Relaxed structures from a DFT study of Pd on Si's site in SiC (P63mc)

They can include metastable forms and reference structures, such as a clean host or a free molecule. Learned potentials proposed many of the starting structures, and made any amorphous part.

A periodic cell (C200PdSi199, charge -1, net moment 3 μB), relaxed in HSE06:
400
Lattice="15.3638 0 0 -7.6819 13.3055 0 0 0 20.1123" pbc="T T T"
Si 0 0 0
Si 6.145 0 -0.001
Si 9.218 0 -0.001
Si -1.537 2.661 -0.001
Si 1.536 2.661 -0.001
Si 7.682 2.662 -0.001
Si -3.073 5.323 -0.001
Si 0 5.322 -0.001
Si 3.073 5.323 -0.001
Si 6.145 5.323 0
Si 9.218 5.323 0
Si -4.61 7.984 0
Si 4.609 7.984 0
Si 7.682 7.984 0
Si -6.146 10.644 0
Si -3.074 10.644 -0.001
Si 0 10.644 -0.001
Si 3.073 10.644 -0.001
Si 6.145 10.644 0
C 0 -0.001 1.883
C 6.146 0 1.882
C 9.218 0 1.882
C 1.538 2.66 1.881
C 4.613 2.663 1.878
C 7.682 2.662 1.883
C 10.751 2.663 1.878
C 13.826 2.66 1.881
C -3.074 5.323 1.882
C 0 5.324 1.881
C 3.073 5.323 1.882
C 6.145 5.323 1.885
C 9.218 5.323 1.885
C -4.61 7.984 1.885
C -1.54 7.986 1.878
C 1.539 7.986 1.878
C 4.609 7.984 1.885
C 7.682 7.984 1.886
C -6.146 10.644 1.885
C -3.073 10.644 1.883
C 0 10.645 1.882
C 3.073 10.644 1.883
C 6.145 10.644 1.885
C -4.609 13.302 1.878
C 4.608 13.302 1.878
Si 0 1.774 2.515
Si 3.079 1.771 2.505
Si 6.146 1.774 2.513
Si 9.218 1.774 2.513
Si 12.285 1.771 2.505
Si -1.537 4.436 2.515
Si 1.536 4.436 2.515
Si 4.608 4.435 2.515
Si 7.682 4.435 2.515
Si 10.755 4.435 2.515
Si -3.072 7.096 2.515
Si 0 7.104 2.505
Si 3.072 7.096 2.515
Si 6.145 7.096 2.516
Si 9.218 7.096 2.516
Si -4.609 9.758 2.515
Si -1.537 9.758 2.513
Si 1.536 9.758 2.513
Si 4.609 9.758 2.515
Si 7.682 9.758 2.516
Si -6.146 12.42 2.515
Si -3.073 12.418 2.513
Si 0 12.419 2.513
Si 3.073 12.418 2.513
Si 6.145 12.42 2.515
C 0 1.773 4.4
C 3.088 1.766 4.38
C 6.148 1.774 4.402
C 9.215 1.774 4.402
C 12.276 1.766 4.38
C -1.538 4.436 4.4
C 1.537 4.436 4.4
C 4.609 4.435 4.405
C 7.682 4.435 4.406
C 10.754 4.435 4.405
C -3.073 7.097 4.405
C 0 7.114 4.38
C 3.072 7.097 4.405
C 6.145 7.096 4.407
C 9.218 7.096 4.407
C -4.609 9.758 4.406
C -1.537 9.76 4.402
C 1.537 9.76 4.402
C 4.609 9.758 4.406
C 7.682 9.758 4.407
C -6.145 12.419 4.405
C -3.071 12.417 4.402
C 0 12.419 4.403
C 3.071 12.417 4.402
C 6.145 12.419 4.405
Si 0 0.005 5.032
Si 3.075 0.001 5.027
Si 6.145 0 5.026
Si 9.218 0 5.026
Si 12.288 0.001 5.027
Si 1.547 2.655 5.018
Si 4.61 2.658 5.027
Si 7.682 2.66 5.027
Si 10.754 2.658 5.027
Si 13.817 2.655 5.018
Si -3.069 5.32 5.032
Si 0 5.335 5.018
Si 3.068 5.32 5.032
Si 6.144 5.321 5.029
Si 9.219 5.321 5.029
Si -4.608 7.983 5.029
Si -1.535 7.986 5.027
Si 1.534 7.986 5.027
Si 4.607 7.983 5.029
Si 7.682 7.984 5.029
Si -6.145 10.646 5.029
Si -3.072 10.645 5.027
Si 0 10.645 5.026
Si 3.071 10.645 5.027
Si 6.145 10.646 5.029
C 1.699 2.567 6.846
C 13.664 2.567 6.846
C 0 5.511 6.846
C 6.148 -0.001 6.912
C 9.216 -0.001 6.912
C 4.636 2.661 6.913
C 7.682 2.661 6.913
C 10.727 2.661 6.913
C 3.076 5.325 6.915
C 6.147 5.324 6.915
C 9.216 5.324 6.915
C 12.287 5.325 6.915
C -1.55 8.007 6.913
C 1.549 8.007 6.913
C 4.611 7.985 6.915
C 7.682 7.984 6.914
C 10.752 7.985 6.915
C -3.073 10.645 6.913
C 0 10.647 6.912
C 3.072 10.645 6.913
C 6.145 10.642 6.915
C 9.218 10.642 6.915
C -4.596 13.283 6.913
C 4.595 13.283 6.913
C 7.682 13.302 6.915
Si 1.547 0.878 7.542
Si 4.61 0.887 7.539
Si 7.682 0.887 7.54
Si 10.753 0.887 7.539
Si 13.817 0.878 7.542
Pd 0 3.548 7.533
Si 3.085 3.544 7.541
Si 6.153 3.548 7.542
Si 9.211 3.548 7.542
Si 12.278 3.544 7.541
Si -1.539 6.223 7.541
Si 1.538 6.223 7.541
Si 4.607 6.208 7.542
Si 7.682 6.21 7.542
Si 10.756 6.208 7.542
Si -3.076 8.877 7.542
Si 0 8.872 7.539
Si 3.076 8.877 7.542
Si 6.146 8.87 7.542
Si 9.217 8.87 7.542
Si -4.605 11.526 7.542
Si -1.537 11.532 7.54
Si 1.536 11.532 7.54
Si 4.605 11.526 7.542
Si 7.682 11.534 7.542
C 1.54 0.885 9.437
C 4.61 0.887 9.435
C 7.682 0.887 9.434
C 10.753 0.887 9.435
C 13.823 0.885 9.437
C 3.076 3.546 9.437
C 6.147 3.549 9.436
C 9.216 3.549 9.436
C 12.287 3.546 9.437
C -1.537 6.214 9.437
C 1.536 6.214 9.437
C 4.609 6.209 9.435
C 7.682 6.21 9.435
C 10.754 6.209 9.435
C -3.074 8.872 9.436
C 0 8.872 9.435
C 3.074 8.872 9.436
C 6.146 8.87 9.435
C 9.218 8.87 9.435
C -4.609 11.53 9.436
C -1.537 11.532 9.434
C 1.536 11.532 9.434
C 4.608 11.53 9.436
C 7.682 11.532 9.435
C 0 3.548 9.623
Si 0 0.006 10.052
Si 3.071 0.001 10.054
Si 6.145 0.001 10.053
Si 9.219 0.001 10.053
Si 12.292 0.001 10.054
Si 1.539 2.66 10.072
Si 4.608 2.662 10.054
Si 7.682 2.662 10.055
Si 10.756 2.662 10.054
Si 13.825 2.66 10.072
Si -3.068 5.32 10.052
Si 0 5.325 10.072
Si 3.068 5.32 10.052
Si 6.144 5.322 10.054
Si 9.219 5.322 10.054
Si -4.609 7.983 10.054
Si -1.536 7.982 10.054
Si 1.536 7.982 10.054
Si 4.608 7.983 10.054
Si 7.682 7.984 10.054
Si -6.146 10.646 10.054
Si -3.073 10.644 10.055
Si 0 10.644 10.053
Si 3.073 10.644 10.055
Si 6.146 10.646 10.054
C 0 0.001 11.943
C 3.075 -0.001 11.945
C 6.146 0 11.942
C 9.217 0 11.942
C 12.288 -0.001 11.945
C 4.612 2.66 11.945
C 7.682 2.661 11.943
C 10.752 2.66 11.945
C -3.073 5.322 11.943
C 3.072 5.322 11.943
C 6.145 5.322 11.942
C 9.218 5.322 11.942
C -4.609 7.984 11.942
C -1.537 7.987 11.945
C 1.536 7.987 11.945
C 4.609 7.984 11.943
C 7.682 7.984 11.942
C -6.146 10.645 11.943
C -3.073 10.645 11.943
C 0 10.645 11.942
C 3.072 10.645 11.943
C 6.145 10.645 11.943
C 1.55 2.653 11.967
C 13.813 2.653 11.967
C 0 5.338 11.967
Si 0 1.776 12.573
Si 3.078 1.771 12.581
Si 6.146 1.774 12.57
Si 9.218 1.774 12.57
Si 12.286 1.771 12.581
Si -1.535 4.435 12.573
Si 1.535 4.435 12.573
Si 4.607 4.435 12.569
Si 7.682 4.435 12.569
Si 10.756 4.435 12.569
Si -3.072 7.096 12.569
Si 0 7.103 12.581
Si 3.071 7.096 12.569
Si 6.145 7.096 12.569
Si 9.219 7.096 12.569
Si -4.609 9.758 12.569
Si -1.537 9.758 12.57
Si 1.536 9.758 12.57
Si 4.609 9.758 12.569
Si 7.682 9.758 12.569
Si -6.146 12.42 12.569
Si -3.073 12.418 12.57
Si 0 12.419 12.569
Si 3.072 12.418 12.57
Si 6.145 12.42 12.569
C 0 1.773 14.468
C 3.078 1.771 14.472
C 6.146 1.774 14.463
C 9.217 1.774 14.463
C 12.286 1.771 14.472
C -1.538 4.436 14.468
C 1.537 4.436 14.468
C 4.609 4.435 14.463
C 7.682 4.435 14.462
C 10.754 4.435 14.463
C -3.073 7.097 14.463
C 0 7.102 14.472
C 3.072 7.097 14.463
C 6.145 7.097 14.462
C 9.218 7.097 14.462
C -4.609 9.758 14.462
C -1.537 9.759 14.463
C 1.536 9.759 14.463
C 4.609 9.758 14.462
C 7.682 9.757 14.462
C -6.145 12.419 14.463
C -3.072 12.418 14.463
C 0 12.419 14.462
C 3.072 12.418 14.463
C 6.145 12.419 14.463
Si 0 0 15.084
Si 3.074 -0.001 15.086
Si 6.146 0 15.083
Si 9.218 0 15.083
Si 12.29 -0.001 15.086
Si 1.537 2.661 15.084
Si 4.611 2.661 15.086
Si 7.682 2.661 15.083
Si 10.753 2.661 15.086
Si 13.826 2.661 15.084
Si -3.073 5.322 15.084
Si 0 5.324 15.084
Si 3.072 5.322 15.084
Si 6.145 5.322 15.082
Si 9.218 5.322 15.082
Si -4.609 7.983 15.082
Si -1.537 7.985 15.086
Si 1.537 7.985 15.086
Si 4.609 7.983 15.082
Si 7.682 7.984 15.082
Si -6.146 10.645 15.082
Si -3.073 10.645 15.083
Si 0 10.645 15.083
Si 3.072 10.645 15.083
Si 6.145 10.645 15.082
C 0 -0.001 16.97
C 3.073 -0.001 16.971
C 6.146 0 16.969
C 9.218 0 16.969
C 12.291 -0.001 16.971
C -1.537 2.661 16.971
C 1.537 2.661 16.971
C 4.61 2.662 16.971
C 7.682 2.662 16.969
C 10.753 2.662 16.971
C -3.074 5.323 16.97
C 0 5.323 16.971
C 3.073 5.323 16.97
C 6.146 5.323 16.969
C 9.218 5.323 16.969
C -4.61 7.984 16.969
C -1.538 7.984 16.971
C 1.537 7.984 16.971
C 4.61 7.984 16.969
C 7.682 7.984 16.969
C -6.146 10.644 16.969
C -3.073 10.644 16.969
C 0 10.645 16.969
C 3.073 10.644 16.969
C 6.146 10.644 16.969
Si 1.536 0.887 17.599
Si 4.609 0.887 17.598
Si 7.682 0.888 17.598
Si 10.754 0.887 17.598
Si 13.827 0.887 17.599
Si 0 3.548 17.598
Si 3.073 3.549 17.599
Si 6.146 3.549 17.598
Si 9.217 3.549 17.598
Si 12.291 3.549 17.599
Si -1.537 6.209 17.599
Si 1.536 6.209 17.599
Si 4.609 6.21 17.598
Si 7.682 6.21 17.598
Si 10.754 6.21 17.598
Si -3.074 8.871 17.598
Si 0 8.871 17.598
Si 3.074 8.871 17.598
Si 6.145 8.87 17.598
Si 9.218 8.87 17.598
Si -4.61 11.531 17.598
Si -1.537 11.532 17.598
Si 1.536 11.532 17.598
Si 4.609 11.531 17.598
Si 7.682 11.531 17.599
C 1.536 0.887 19.489
C 4.609 0.887 19.488
C 7.682 0.888 19.489
C 10.754 0.887 19.488
C 13.827 0.887 19.489
C 0 3.548 19.488
C 3.073 3.549 19.489
C 6.147 3.55 19.488
C 9.217 3.55 19.488
C 12.29 3.549 19.489
C -1.537 6.21 19.489
C 1.537 6.21 19.489
C 4.61 6.21 19.49
C 7.682 6.21 19.49
C 10.754 6.21 19.49
C -3.075 8.871 19.488
C 0 8.871 19.488
C 3.074 8.871 19.488
C 6.146 8.87 19.49
C 9.218 8.87 19.49
C -4.61 11.53 19.488
C -1.537 11.531 19.489
C 1.536 11.531 19.489
C 4.609 11.53 19.488
C 7.682 11.531 19.49
Si 4.61 2.663 20.109
Si 10.753 2.663 20.109
Si -1.538 7.984 20.109
Si 1.538 7.984 20.109
Si -4.61 13.304 20.109
Si 4.609 13.304 20.109

A periodic cell (C200PdSi199, charge +1, net moment 1 μB), relaxed in DD-r2SCAN (15.1% exact exchange):
400
Lattice="15.3472 0 0 -7.6736 13.291 0 0 0 20.0951" pbc="T T T"
Si 7.673 7.975 -0.002
C 6.037 0.059 1.807
C 9.309 0.059 1.807
C 0 10.516 1.807
C 0 0.003 1.881
C 3.062 0.005 1.878
C 12.284 0.005 1.878
C -1.534 2.659 1.882
C 1.534 2.659 1.882
C 4.596 2.662 1.878
C 7.673 2.664 1.883
C 10.751 2.662 1.878
C -3.068 5.315 1.881
C 0 5.316 1.882
C 3.067 5.315 1.881
C 6.139 5.318 1.884
C 9.208 5.318 1.884
C -1.534 7.966 1.878
C 1.534 7.966 1.878
C 4.605 7.974 1.884
C 7.673 7.975 1.884
C 10.741 7.974 1.884
C -3.075 10.63 1.883
C 3.074 10.63 1.883
C 6.14 10.632 1.884
C 9.207 10.632 1.884
Si 0 1.774 2.514
Si 3.064 1.775 2.516
Si 6.14 1.807 2.529
Si 9.206 1.807 2.529
Si 12.283 1.775 2.516
Si -1.534 4.43 2.514
Si 1.533 4.43 2.514
Si 4.605 4.439 2.516
Si 7.673 4.441 2.515
Si 10.742 4.439 2.516
Si -3.077 7.085 2.516
Si 0 7.083 2.516
Si 3.077 7.085 2.516
Si 6.14 7.09 2.514
Si 9.206 7.09 2.514
Si -4.614 9.742 2.515
Si -1.566 9.731 2.529
Si 1.565 9.731 2.529
Si 4.613 9.742 2.515
Si 7.673 9.745 2.514
Si -6.146 12.4 2.516
Si -3.099 12.386 2.529
Pd 0 12.405 2.515
Si 3.098 12.386 2.529
Si 6.145 12.4 2.516
C 0 1.772 4.403
C 3.069 1.773 4.404
C 6.138 1.773 4.409
C 9.209 1.773 4.409
C 12.278 1.773 4.404
C -1.535 4.431 4.403
C 1.534 4.431 4.403
C 4.604 4.431 4.403
C 7.673 4.43 4.404
C 10.743 4.431 4.403
C -3.07 7.088 4.403
C 0 7.088 4.404
C 3.07 7.088 4.403
C 6.139 7.089 4.403
C 9.208 7.089 4.403
C -4.604 9.747 4.404
C -1.535 9.746 4.409
C 1.535 9.746 4.409
C 4.603 9.747 4.404
C 7.673 9.747 4.403
C -6.14 12.405 4.403
C -3.071 12.406 4.409
C 3.07 12.406 4.409
C 6.139 12.405 4.403
C 0 12.405 4.605
Si 0 0.001 5.027
Si 3.063 0.003 5.03
Si 12.284 0.003 5.03
Si -1.533 2.659 5.027
Si 1.533 2.659 5.027
Si 4.599 2.662 5.03
Si 7.673 2.662 5.035
Si 10.748 2.662 5.03
Si -3.069 5.316 5.027
Si 0 5.315 5.027
Si 3.068 5.316 5.027
Si 6.138 5.318 5.028
Si 9.208 5.318 5.028
Si -1.536 7.968 5.03
Si 1.535 7.968 5.03
Si 4.605 7.974 5.028
Si 7.673 7.975 5.027
Si 10.741 7.974 5.028
Si -3.073 10.631 5.035
Si 3.072 10.631 5.035
Si 6.14 10.632 5.028
Si 9.207 10.632 5.028
Si 6.117 0.013 5.062
Si 9.229 0.013 5.062
Si 0 10.609 5.062
C 0 0 6.908
C 3.067 0.001 6.911
C 6.128 0.006 6.936
C 9.219 0.007 6.936
C 12.279 0.001 6.911
C -1.535 2.659 6.909
C 1.534 2.659 6.909
C 4.602 2.66 6.911
C 7.673 2.658 6.913
C 10.744 2.66 6.911
C -3.07 5.317 6.908
C 0 5.316 6.909
C 3.069 5.317 6.908
C 6.139 5.317 6.909
C 9.208 5.317 6.909
C -4.604 7.975 6.909
C -1.535 7.973 6.911
C 1.535 7.973 6.911
C 4.604 7.975 6.909
C 7.673 7.975 6.908
C -6.139 10.633 6.909
C -3.07 10.633 6.913
C 0 10.621 6.936
C 3.069 10.633 6.913
C 6.139 10.633 6.909
Si 1.532 0.887 7.54
Si 13.814 0.887 7.54
Si 0 3.544 7.539
Si 3.067 3.546 7.54
Si 6.137 3.546 7.541
Si 9.209 3.546 7.541
Si 12.279 3.546 7.54
Si -1.535 6.2 7.54
Si 1.535 6.2 7.54
Si 4.604 6.203 7.539
Si 7.673 6.203 7.539
Si 10.743 6.203 7.539
Si -3.07 8.859 7.541
Si 3.07 8.859 7.541
Si 6.139 8.861 7.539
Si 9.208 8.861 7.539
Si -4.606 11.519 7.541
Si 4.606 11.519 7.541
Si 7.673 11.519 7.539
Si 4.594 0.892 7.553
Si 7.673 0.889 7.55
Si 10.752 0.892 7.553
Si 0 8.85 7.553
Si -1.538 11.518 7.55
Si 1.537 11.518 7.55
C 1.534 0.887 9.428
C 4.6 0.889 9.436
C 7.673 0.887 9.434
C 10.747 0.889 9.436
C 13.813 0.887 9.428
C 0 3.544 9.427
C 3.068 3.545 9.428
C 6.138 3.545 9.429
C 9.209 3.545 9.429
C 12.278 3.545 9.428
C -1.535 6.202 9.428
C 1.535 6.202 9.428
C 4.604 6.203 9.427
C 7.673 6.203 9.427
C 10.743 6.203 9.427
C -3.07 8.86 9.429
C 0 8.856 9.436
C 3.069 8.86 9.429
C 6.139 8.861 9.427
C 9.208 8.861 9.427
C -4.605 11.52 9.429
C -1.536 11.519 9.434
C 1.535 11.519 9.434
C 4.604 11.52 9.429
C 7.673 11.519 9.427
Si 0 0 10.049
Si -1.534 2.659 10.049
Si 1.534 2.659 10.049
Si -3.07 5.317 10.049
Si 0 5.316 10.049
Si 3.069 5.317 10.049
Si 6.139 5.317 10.049
Si 9.208 5.317 10.049
Si -4.605 7.974 10.049
Si 4.605 7.974 10.049
Si 7.673 7.975 10.048
Si -6.14 10.633 10.049
Si 6.139 10.633 10.049
Si 3.066 0 10.052
Si 6.137 0.001 10.052
Si 9.21 0.001 10.052
Si 12.28 0 10.052
Si 4.602 2.661 10.052
Si 7.673 2.66 10.051
Si 10.744 2.661 10.052
Si -1.536 7.972 10.052
Si 1.536 7.972 10.052
Si -3.071 10.632 10.051
Si 0 10.631 10.052
Si 3.071 10.632 10.051
C 0 0 11.932
C 3.068 0 11.933
C 6.138 0.001 11.934
C 9.209 0.001 11.934
C 12.279 0 11.933
C -1.535 2.659 11.932
C 1.534 2.659 11.932
C 4.603 2.66 11.933
C 7.673 2.66 11.933
C 10.743 2.66 11.933
C -3.07 5.317 11.931
C 0 5.316 11.932
C 3.069 5.317 11.931
C 6.139 5.317 11.931
C 9.208 5.317 11.931
C -4.605 7.975 11.931
C -1.536 7.974 11.933
C 1.535 7.974 11.933
C 4.604 7.975 11.931
C 7.673 7.975 11.932
C -6.14 10.633 11.931
C -3.071 10.632 11.933
C 0 10.632 11.934
C 3.07 10.632 11.933
C 6.139 10.633 11.931
Si 0 1.772 12.559
Si 3.068 1.773 12.559
Si 6.138 1.774 12.559
Si 9.208 1.774 12.559
Si 12.278 1.773 12.559
Si -1.535 4.431 12.559
Si 1.535 4.431 12.559
Si 4.604 4.432 12.559
Si 7.673 4.432 12.559
Si 10.743 4.432 12.559
Si -3.071 7.088 12.559
Si 0 7.088 12.559
Si 3.07 7.088 12.559
Si 6.139 7.089 12.559
Si 9.208 7.089 12.559
Si -4.606 9.746 12.559
Si -1.536 9.746 12.559
Si 1.535 9.746 12.559
Si 4.605 9.746 12.559
Si 7.673 9.746 12.559
Si -6.14 12.404 12.559
Si -3.071 12.405 12.559
Si 0 12.405 12.558
Si 3.07 12.405 12.559
Si 6.14 12.404 12.559
C 0 1.772 14.449
C 3.069 1.773 14.449
C 6.138 1.774 14.448
C 9.208 1.774 14.448
C 12.278 1.773 14.449
C -1.535 4.431 14.449
C 1.535 4.431 14.449
C 4.604 4.432 14.449
C 7.673 4.432 14.449
C 10.742 4.432 14.449
C -3.071 7.088 14.449
C 0 7.088 14.449
C 3.071 7.088 14.449
C 6.139 7.089 14.45
C 9.208 7.089 14.45
C -4.606 9.746 14.449
C -1.536 9.746 14.448
C 1.535 9.746 14.448
C 4.605 9.746 14.449
C 7.673 9.746 14.45
C -6.14 12.404 14.449
C -3.071 12.405 14.448
C 0 12.405 14.447
C 3.07 12.405 14.448
C 6.14 12.404 14.449
Si 0 0 15.068
Si 3.067 0 15.065
Si 6.138 0.001 15.061
Si 9.209 0.001 15.061
Si 12.28 0 15.065
Si -1.535 2.659 15.068
Si 1.534 2.659 15.068
Si 4.603 2.661 15.065
Si 7.673 2.661 15.064
Si 10.743 2.661 15.065
Si -3.07 5.317 15.068
Si 0 5.316 15.068
Si 3.069 5.317 15.068
Si 6.139 5.318 15.069
Si 9.208 5.318 15.069
Si -4.605 7.974 15.069
Si -1.537 7.973 15.065
Si 1.536 7.973 15.065
Si 4.605 7.974 15.069
Si 7.673 7.975 15.069
Si -6.14 10.632 15.069
Si -3.072 10.632 15.064
Si 0 10.632 15.061
Si 3.071 10.632 15.064
Si 6.139 10.632 15.069
C 3.066 -0.001 16.949
C 6.137 0.001 16.947
C 9.21 0.001 16.947
C 12.28 -0.001 16.949
C 4.603 2.662 16.949
C 7.673 2.662 16.949
C 10.743 2.662 16.949
C -1.538 7.973 16.949
C 1.537 7.973 16.949
C -3.073 10.631 16.949
C 0 10.631 16.947
C 3.072 10.631 16.949
C 0 0 16.954
C -1.535 2.659 16.954
C 1.534 2.659 16.953
C -3.07 5.317 16.954
C 0 5.316 16.953
C 3.069 5.317 16.954
C 6.139 5.317 16.954
C 9.208 5.317 16.954
C -4.605 7.975 16.954
C 4.605 7.975 16.954
C 7.673 7.975 16.955
C -6.14 10.633 16.954
C 6.139 10.633 16.954
Si 1.533 0.887 17.578
Si 4.598 0.89 17.564
Si 7.673 0.891 17.563
Si 10.749 0.89 17.564
Si 13.813 0.887 17.578
Si 0 3.544 17.58
Si 3.068 3.545 17.578
Si 6.138 3.546 17.577
Si 9.208 3.546 17.577
Si 12.279 3.545 17.578
Si -1.535 6.201 17.578
Si 1.535 6.201 17.578
Si 4.604 6.203 17.581
Si 7.673 6.203 17.581
Si 10.743 6.203 17.581
Si -3.071 8.86 17.577
Si 0 8.854 17.564
Si 3.07 8.86 17.577
Si 6.139 8.861 17.581
Si 9.207 8.861 17.581
Si -4.606 11.519 17.577
Si -1.539 11.517 17.562
Si 1.539 11.517 17.563
Si 4.605 11.519 17.577
Si 7.673 11.519 17.581
C 1.533 0.887 19.471
C 4.593 0.893 19.454
C 7.673 0.891 19.456
C 10.754 0.893 19.454
C 13.813 0.887 19.471
C 0 3.544 19.473
C 3.068 3.545 19.471
C 6.139 3.544 19.472
C 9.208 3.544 19.472
C 12.278 3.545 19.471
C -1.535 6.201 19.471
C 1.534 6.201 19.471
C 4.604 6.203 19.473
C 7.673 6.203 19.473
C 10.743 6.203 19.473
C 0 8.848 19.453
C -3.07 8.861 19.472
C 3.069 8.861 19.472
C 6.139 8.861 19.473
C 9.208 8.861 19.473
C -4.604 11.519 19.472
C -1.539 11.517 19.456
C 1.539 11.517 19.456
C 4.604 11.519 19.472
C 7.673 11.519 19.473
Si 6.135 0.002 20.034
Si 9.211 0.002 20.034
Si 0 10.629 20.034
Si 0 0 20.09
Si 3.066 0 20.084
Si 12.28 0 20.084
Si -1.534 2.659 20.092
Si 1.534 2.659 20.092
Si 4.602 2.661 20.084
Si 7.673 2.662 20.087
Si 10.744 2.661 20.084
Si -3.07 5.317 20.09
Si 0 5.316 20.092
Si 3.069 5.317 20.09
Si 6.139 5.318 20.092
Si 9.208 5.318 20.092
Si -1.537 7.972 20.084
Si 1.536 7.972 20.084
Si 4.605 7.974 20.092
Si 10.741 7.974 20.092
Si -3.073 10.631 20.087
Si 3.072 10.631 20.087
Si 6.14 10.632 20.092
Si 9.206 10.632 20.092
